Relaxed structures: P42/mnm MgSb2O6(100) on P42/mnm ZnSb2O6(100)

1 cell of MgSb2O6(100) on 1 of ZnSb2O6(100), with [010] along [010]; the film is strained by +0.5% and +0.4% in the plane and −0.4% along its normal. The learned potential PET-MAD placed the film on the substrate, for up to three pairs of terminations. DFT then relaxed up to 6 Å on each side of the interface, with the rest of the substrate held and the rest of the film rigid, and the same atoms of each slab alone.

The interface (8 Mg, 96 O, 32 Sb and 8 Zn atoms), relaxed in r2SCAN+rVV10:
144
Lattice="4.6675 0 0 0 9.299 0 0 0 50.4" pbc="T T F"
O 2.943 2.947 6.626
O 2.948 6.352 6.628
O 3.112 0 6.788
Zn 2.572 4.65 7.465
Sb 2.387 1.566 7.775
Sb 2.388 7.731 7.775
O 1.287 0 8.491
O 1.242 3.003 8.569
O 1.242 6.295 8.567
O 3.666 1.577 9.24
O 3.711 4.65 9.193
O 3.665 7.724 9.24
Zn 0.031 0.002 10.128
Sb 4.65 3.098 10.074
Sb 4.65 6.203 10.074
O 0.886 4.651 10.946
O 0.945 1.612 10.997
O 0.945 7.689 10.996
O 3.271 3.051 11.508
O 3.272 6.248 11.509
O 3.228 0.001 11.552
Sb 2.334 1.559 12.426
Zn 2.334 4.65 12.426
Sb 2.334 7.74 12.426
O 1.449 0 13.311
O 1.404 3.04 13.356
O 1.404 6.259 13.356
O 3.737 1.609 13.83
O 3.737 7.689 13.83
O 3.783 4.65 13.875
Zn 0 0 14.76
Sb 0 3.091 14.76
Sb 0 6.208 14.76
O 0.885 4.65 15.644
O 0.93 1.609 15.69
O 0.93 7.689 15.69
O 3.218 0 16.209
O 3.264 3.04 16.164
O 3.264 6.259 16.164
Sb 2.334 1.559 17.094
Zn 2.334 4.65 17.094
Sb 2.334 7.74 17.094
O 1.449 0 17.978
O 1.404 3.04 18.024
O 1.404 6.259 18.024
O 3.737 1.609 18.497
O 3.783 4.65 18.543
O 3.737 7.689 18.497
Zn 0 0 19.427
Sb 0 3.091 19.427
Sb 0 6.208 19.427
O 0.883 4.65 20.311
O 0.929 1.61 20.357
O 0.929 7.689 20.357
O 3.262 3.04 20.83
O 3.262 6.259 20.83
O 3.217 0 20.877
Sb 2.334 1.56 21.76
Zn 2.333 4.65 21.761
Sb 2.334 7.74 21.76
O 1.45 0 22.644
O 1.404 3.04 22.69
O 1.403 6.26 22.69
O 3.737 1.612 23.164
O 3.784 4.65 23.207
O 3.737 7.688 23.164
Zn 0.003 0 24.089
Sb 4.666 3.093 24.094
Sb 4.666 6.207 24.094
O 0.928 1.612 25.023
O 0.887 4.65 24.976
O 0.928 7.688 25.023
O 3.217 0.001 25.529
O 3.259 3.053 25.494
O 3.259 6.247 25.494
Sb 2.34 1.56 26.419
Mg 2.336 4.65 26.415
Sb 2.34 7.74 26.419
O 1.457 0.001 27.304
O 1.419 3.053 27.343
O 1.419 6.247 27.343
O 3.753 1.6 27.813
O 3.79 4.65 27.848
O 3.753 7.7 27.813
Mg 0.005 0.001 28.736
Sb 0.005 3.094 28.736
Sb 0.005 6.207 28.736
O 0.887 4.65 29.624
O 0.926 1.6 29.658
O 0.925 7.701 29.659
O 3.26 3.051 30.131
O 3.26 6.25 30.131
O 3.221 0.001 30.166
Sb 2.338 1.558 31.054
Mg 2.338 4.65 31.053
Sb 2.339 7.743 31.053
O 1.454 0.001 31.943
O 1.416 3.054 31.972
O 1.419 6.247 31.975
O 3.752 1.597 32.45
O 3.752 7.704 32.45
O 3.787 4.65 32.481
Mg 0.005 0.001 33.37
Sb 0.005 3.093 33.37
Sb 0.004 6.208 33.37
O 0.925 1.596 34.29
O 0.889 4.651 34.26
O 0.926 7.704 34.29
O 3.224 0.001 34.798
O 3.259 3.054 34.767
O 3.259 6.247 34.766
Sb 2.338 1.558 35.687
Mg 2.338 4.65 35.687
Sb 2.339 7.743 35.687
O 1.454 0.001 36.577
O 1.416 3.054 36.605
O 1.419 6.247 36.609
O 3.752 1.597 37.083
O 3.787 4.65 37.115
O 3.752 7.704 37.083
Mg 0.005 0.001 38.004
Sb 0.005 3.093 38.004
Sb 0.004 6.208 38.004
O 0.933 1.595 38.92
O 0.898 4.651 38.883
O 0.931 7.707 38.922
O 3.278 3.052 39.426
O 3.278 6.25 39.425
O 3.219 0.002 39.456
Sb 2.324 1.553 40.337
Mg 2.362 4.651 40.308
Sb 2.325 7.749 40.337
O 1.391 0.001 41.226
O 1.372 3.085 41.189
O 1.373 6.217 41.19
O 3.62 1.621 41.817
O 3.622 7.68 41.816
O 3.662 4.649 41.924
Sb 0.091 3.086 42.655
Sb 0.09 6.212 42.654
Mg 0.055 0.001 42.792
O 0.821 4.65 43.633
O 0.599 1.678 43.761
O 0.595 7.621 43.761

The strained slab of P42/mnm MgSb2O6(100) alone (8 Mg, 48 O and 16 Sb atoms), relaxed in r2SCAN+rVV10:
72
Lattice="4.6675 0 0 0 9.299 0 0 0 32" pbc="T T F"
O 2.929 2.96 6.777
O 2.93 6.34 6.777
O 3.183 0.001 6.936
Mg 2.388 4.65 7.738
Sb 2.427 1.559 7.885
Sb 2.427 7.741 7.885
O 1.33 0.001 8.612
O 1.288 3.02 8.726
O 1.288 6.281 8.726
O 3.702 1.574 9.35
O 3.734 4.65 9.308
O 3.702 7.727 9.35
Mg 0.026 0.001 10.222
Sb 4.661 3.099 10.198
Sb 4.661 6.202 10.198
O 0.945 1.601 11.113
O 0.889 4.651 11.075
O 0.945 7.699 11.113
O 3.231 0.001 11.649
O 3.27 3.055 11.612
O 3.27 6.246 11.612
Sb 2.339 1.558 12.525
Mg 2.339 4.651 12.525
Sb 2.34 7.743 12.524
O 1.455 0.001 13.415
O 1.417 3.055 13.443
O 1.42 6.247 13.446
O 3.753 1.597 13.921
O 3.752 7.704 13.921
O 3.788 4.651 13.953
Mg 0.006 0.001 14.841
Sb 0.006 3.093 14.841
Sb 0.005 6.208 14.841
O 0.89 4.651 15.731
O 0.926 1.597 15.761
O 0.927 7.704 15.761
O 3.26 3.054 16.238
O 3.26 6.247 16.238
O 3.225 0.001 16.269
Sb 2.339 1.558 17.159
Mg 2.339 4.651 17.158
Sb 2.34 7.743 17.158
O 1.455 0.001 18.048
O 1.417 3.055 18.077
O 1.42 6.247 18.08
O 3.753 1.597 18.555
O 3.788 4.651 18.586
O 3.752 7.704 18.555
Mg 0.006 0.001 19.475
Sb 0.006 3.093 19.475
Sb 0.005 6.208 19.475
O 0.933 1.595 20.391
O 0.898 4.651 20.354
O 0.932 7.707 20.393
O 3.22 0.002 20.927
O 3.279 3.052 20.897
O 3.278 6.25 20.896
Sb 2.325 1.553 21.808
Mg 2.363 4.651 21.779
Sb 2.326 7.749 21.808
O 1.392 0.001 22.697
O 1.373 3.085 22.66
O 1.374 6.217 22.661
O 3.621 1.621 23.288
O 3.622 7.68 23.287
O 3.663 4.65 23.395
Sb 0.092 3.086 24.126
Sb 0.091 6.212 24.126
Mg 0.055 0.001 24.263
O 0.822 4.65 25.104
O 0.6 1.679 25.233
O 0.595 7.621 25.232
